Relaxed structures: P-6m2 WC(10-10) on Pnma BeAl2O4(010)

10 cells of WC(10-10) on 2 of BeAl2O4(010), with [1-21-9] along [001]; the film is strained by +2.5% and −1.8% in the plane and −0.1% along its normal. The learned potential PET-MAD placed the film on the substrate, for up to three pairs of terminations. DFT then relaxed up to 6 Å on each side of the interface, with the rest of the substrate held and the rest of the film rigid, and the same atoms of each slab alone.

The interface (48 Al, 24 Be, 50 C, 96 O and 50 W atoms), relaxed in r2SCAN+rVV10:
268
Lattice="8.8292 0 0 0 9.3773 0 0 0 43.2" pbc="T T F"
O 3.257 8.018 7.231
O 7.672 8.018 7.231
O 0.931 1.437 7.418
O 5.346 1.437 7.418
Al 4.34 9.311 7.465
Al 8.755 9.311 7.465
Be 1.858 0.814 8.597
Be 6.273 0.814 8.597
O 0.894 4.022 8.641
O 5.309 4.022 8.641
O 3.102 5.615 8.583
O 7.517 5.615 8.583
O 3.402 0.886 8.723
O 7.817 0.886 8.723
Al 2.436 7.301 8.668
Al 6.85 7.301 8.668
O 1.136 8.678 8.685
O 5.55 8.678 8.685
Al 0.092 2.456 8.82
Al 4.506 2.456 8.82
Be 0.144 5.353 8.806
Be 4.559 5.353 8.806
Al 2.172 4.665 9.845
Al 6.587 4.665 9.845
O 1.042 6.223 9.816
O 5.456 6.223 9.816
O 1.134 1.477 9.983
O 5.549 1.477 9.983
O 3.304 3.137 10.084
O 7.719 3.137 10.084
Al 0.002 9.361 10.08
Al 4.416 9.361 10.08
O 3.301 7.865 10.161
O 7.716 7.865 10.161
O 3.343 5.314 11.346
O 7.758 5.314 11.346
O 3.275 0.636 11.412
O 7.689 0.636 11.412
Al 2.188 2.153 11.402
Al 6.603 2.153 11.402
O 1.258 3.849 11.355
Be 4.104 3.845 11.369
O 5.673 3.849 11.355
Be 8.518 3.845 11.369
Al 0.031 6.799 11.36
Al 4.445 6.799 11.36
O 0.952 8.513 11.404
Be 2.506 8.518 11.421
O 5.367 8.513 11.404
Be 6.921 8.518 11.421
Al 0 0 12.745
Al 4.415 0 12.745
O 3.34 3.157 12.661
O 7.755 3.157 12.661
Al 2.207 4.689 12.745
Al 6.622 4.689 12.745
O 3.282 7.845 12.661
O 7.697 7.845 12.661
O 1.133 1.532 12.828
O 5.547 1.532 12.828
O 1.075 6.221 12.828
O 5.489 6.221 12.828
O 3.474 0.847 14.11
O 7.889 0.847 14.11
Be 1.916 0.871 14.11
Be 6.331 0.871 14.11
Al 4.392 2.556 14.11
Al 8.807 2.556 14.11
O 1.067 4.059 14.11
O 5.481 4.059 14.11
O 3.148 5.536 14.11
O 7.562 5.536 14.11
Be 0.291 5.56 14.11
Be 4.706 5.56 14.11
Al 2.23 7.244 14.11
Al 6.644 7.244 14.11
O 1.141 8.748 14.11
O 5.555 8.748 14.11
O 1.133 1.532 15.392
O 5.547 1.532 15.392
O 1.075 6.221 15.392
O 5.489 6.221 15.392
Al 0 0 15.475
Al 4.415 0 15.475
Al 2.207 4.689 15.475
Al 6.622 4.689 15.475
O 3.34 3.157 15.558
O 7.755 3.157 15.558
O 3.282 7.845 15.558
O 7.697 7.845 15.558
O 3.274 0.629 16.84
O 7.688 0.629 16.84
Al 2.185 2.133 16.84
Al 6.6 2.133 16.84
O 1.267 3.841 16.84
Be 4.123 3.818 16.84
O 5.681 3.841 16.84
Be 8.538 3.818 16.84
O 3.348 5.318 16.84
O 7.763 5.318 16.84
Al 0.022 6.821 16.84
Al 4.437 6.821 16.84
O 0.941 8.53 16.84
Be 2.499 8.506 16.84
O 5.355 8.53 16.84
Be 6.913 8.506 16.84
O 3.34 3.157 18.122
O 7.755 3.157 18.122
O 3.282 7.845 18.122
O 7.697 7.845 18.122
Al 0 0 18.205
Al 4.415 0 18.205
Al 2.207 4.689 18.205
Al 6.622 4.689 18.205
O 1.133 1.532 18.288
O 5.547 1.532 18.288
O 1.075 6.221 18.288
O 5.489 6.221 18.288
Al 8.818 2.549 19.53
O 5.478 4.055 19.55
Be 0.299 5.54 19.535
Be 4.712 5.535 19.535
O 7.571 5.55 19.547
O 3.464 0.843 19.599
Be 6.308 0.843 19.579
O 7.879 0.842 19.573
Be 1.898 0.854 19.587
Al 4.396 2.541 19.564
O 1.086 4.053 19.555
O 3.159 5.548 19.56
Al 2.218 7.264 19.585
Al 6.636 7.255 19.567
O 1.135 8.766 19.59
O 5.544 8.751 19.601
O 1.087 6.202 20.789
O 5.494 6.197 20.803
O 1.095 1.592 20.858
O 5.508 1.567 20.853
O 7.777 3.215 20.92
Al 2.227 4.699 20.909
Al 6.633 4.708 20.907
O 3.36 3.193 21.044
Al 4.373 0.046 21.112
Al 8.784 0.068 21.065
O 7.634 7.816 21.103
O 3.235 7.828 21.15
Al 6.748 2.199 22.103
O 7.5 0.631 22.229
Al 2.265 2.2 22.187
Al 4.537 6.823 22.192
Al 0.082 6.868 22.165
Be 2.33 8.703 22.207
Be 6.763 8.69 22.152
O 3.096 0.654 22.3
O 5.67 3.82 22.264
Be 8.563 3.834 22.305
O 1.299 3.863 22.326
O 7.744 5.34 22.275
O 3.365 5.357 22.291
O 5.301 8.448 22.344
O 0.861 8.52 22.266
Be 4.134 3.853 22.387
O 7.743 3.047 23.389
O 3.343 3.059 23.612
Al 6.683 4.586 23.615
Al 2.071 5.05 23.567
O 0.963 6.37 23.589
O 5.422 6.127 23.729
C 3.514 2.812 25.09
C 5.309 6.497 25.146
C 7.02 0.914 25.338
C 0.921 1.858 25.289
C 6.129 3.791 25.332
C 2.706 5.535 25.316
C 7.891 7.482 25.309
C 1.798 8.432 25.345
C 8.804 4.659 25.361
C 4.41 9.344 25.365
W 2.623 0.909 25.945
W 5.296 1.837 25.944
W 7.934 2.769 25.901
W 0.881 6.56 25.883
W 8.825 9.352 25.942
W 1.719 3.712 26.018
W 4.415 4.658 26.041
W 3.531 7.494 25.954
W 6.197 8.428 25.958
W 7.098 5.619 26.061
C 3.965 1.386 27.641
C 6.62 2.324 27.64
C 2.195 7.008 27.635
C 1.313 0.441 27.65
C 0.426 3.243 27.664
C 3.086 4.18 27.68
C 5.731 5.145 27.702
C 8.405 6.096 27.675
C 4.854 7.943 27.651
C 7.508 8.898 27.653
W 5.734 0.455 28.485
W 8.384 1.383 28.485
W 2.207 2.313 28.496
W 4.856 3.253 28.497
W 7.505 4.193 28.501
W 1.319 5.138 28.494
W 3.962 6.08 28.499
W 6.613 7.021 28.505
W 0.436 7.954 28.486
W 3.085 8.881 28.483
C 7.059 0.915 30.172
C 0.879 1.853 30.172
C 3.527 2.791 30.172
C 6.176 3.728 30.172
C 8.825 4.666 30.172
C 2.644 5.604 30.172
C 5.293 6.542 30.172
C 7.942 7.479 30.172
C 1.762 8.417 30.172
C 4.41 9.355 30.172
W 2.643 0.916 31.007
W 5.292 1.854 31.007
W 7.941 2.792 31.007
W 1.76 3.729 31.007
W 4.409 4.667 31.007
W 7.058 5.605 31.007
W 0.877 6.543 31.007
W 3.526 7.48 31.007
W 6.175 8.418 31.007
W 8.824 9.356 31.007
C 1.317 0.445 32.681
C 3.965 1.383 32.681
C 6.614 2.321 32.681
C 0.434 3.259 32.681
C 3.082 4.196 32.681
C 5.731 5.134 32.681
C 8.38 6.072 32.681
C 2.2 7.01 32.681
C 4.848 7.947 32.681
C 7.497 8.885 32.681
W 5.733 0.446 33.536
W 8.381 1.384 33.536
W 2.201 2.321 33.536
W 4.85 3.259 33.536
W 7.498 4.197 33.536
W 1.318 5.135 33.536
W 3.967 6.072 33.536
W 6.615 7.01 33.536
W 0.435 7.948 33.536
W 3.084 8.885 33.536
C 7.056 0.914 35.241
C 0.875 1.851 35.241
C 3.524 2.789 35.241
C 6.173 3.727 35.241
C 8.822 4.665 35.241
C 2.641 5.602 35.241
C 5.29 6.54 35.241
C 7.939 7.478 35.241
C 1.758 8.416 35.241
C 4.407 9.353 35.241
W 2.643 0.915 35.958
W 5.291 1.853 35.958
W 7.94 2.791 35.958
W 1.76 3.728 35.958
W 4.408 4.666 35.958
W 7.057 5.604 35.958
W 0.877 6.542 35.958
W 3.525 7.479 35.958
W 6.174 8.417 35.958
W 8.823 9.355 35.958

The strained slab of P-6m2 WC(10-10) alone (50 C and 50 W atoms), relaxed in r2SCAN+rVV10:
100
Lattice="8.8292 0 0 0 9.3773 0 0 0 24" pbc="T T F"
C 7.036 0.906 6.689
C 0.856 1.844 6.689
C 3.504 2.782 6.689
C 6.153 3.72 6.689
C 8.802 4.657 6.689
C 2.622 5.595 6.689
C 5.27 6.533 6.689
C 7.919 7.471 6.689
C 1.739 8.408 6.689
C 4.387 9.346 6.689
W 2.621 0.907 7.289
W 5.27 1.844 7.289
W 7.919 2.782 7.289
W 1.738 3.72 7.289
W 4.387 4.658 7.289
W 7.036 5.595 7.289
W 0.856 6.533 7.289
W 3.504 7.471 7.289
W 6.153 8.409 7.289
W 8.802 9.346 7.289
C 1.297 0.438 9.001
C 3.946 1.375 9.001
C 6.595 2.313 9.001
C 0.414 3.251 9.001
C 3.063 4.189 9.001
C 5.712 5.126 9.001
C 8.361 6.064 9.001
C 2.18 7.002 9.001
C 4.829 7.939 9.001
C 7.478 8.877 9.001
W 5.712 0.438 9.826
W 8.36 1.375 9.827
W 2.18 2.313 9.826
W 4.829 3.251 9.827
W 7.478 4.189 9.827
W 1.297 5.126 9.826
W 3.946 6.064 9.826
W 6.595 7.002 9.826
W 0.414 7.939 9.826
W 3.063 8.877 9.826
C 7.036 0.906 11.505
C 0.856 1.844 11.505
C 3.505 2.782 11.505
C 6.154 3.719 11.505
C 8.802 4.657 11.505
C 2.622 5.595 11.505
C 5.271 6.532 11.505
C 7.919 7.47 11.505
C 1.739 8.408 11.505
C 4.388 9.346 11.505
W 2.62 0.907 12.341
W 5.269 1.845 12.341
W 7.918 2.783 12.341
W 1.738 3.72 12.341
W 4.386 4.658 12.341
W 7.035 5.596 12.341
W 0.855 6.533 12.341
W 3.503 7.471 12.341
W 6.152 8.409 12.341
W 8.801 9.347 12.341
C 1.294 0.436 14.014
C 3.943 1.374 14.014
C 6.591 2.312 14.014
C 0.411 3.25 14.014
C 3.06 4.187 14.014
C 5.709 5.125 14.014
C 8.357 6.063 14.014
C 2.177 7 14.014
C 4.826 7.938 14.014
C 7.474 8.876 14.014
W 5.71 0.437 14.869
W 8.359 1.375 14.869
W 2.178 2.312 14.869
W 4.827 3.25 14.869
W 7.476 4.188 14.869
W 1.295 5.125 14.869
W 3.944 6.063 14.869
W 6.593 7.001 14.869
W 0.412 7.939 14.869
W 3.061 8.876 14.869
C 7.033 0.905 16.574
C 0.853 1.842 16.574
C 3.502 2.78 16.574
C 6.15 3.718 16.574
C 8.799 4.656 16.574
C 2.619 5.593 16.574
C 5.268 6.531 16.574
C 7.916 7.469 16.574
C 1.736 8.406 16.574
C 4.385 9.344 16.574
W 2.62 0.906 17.291
W 5.269 1.844 17.291
W 7.917 2.781 17.291
W 1.737 3.719 17.291
W 4.386 4.657 17.291
W 7.035 5.595 17.291
W 0.854 6.532 17.291
W 3.503 7.47 17.291
W 6.152 8.408 17.291
W 8.8 9.346 17.291
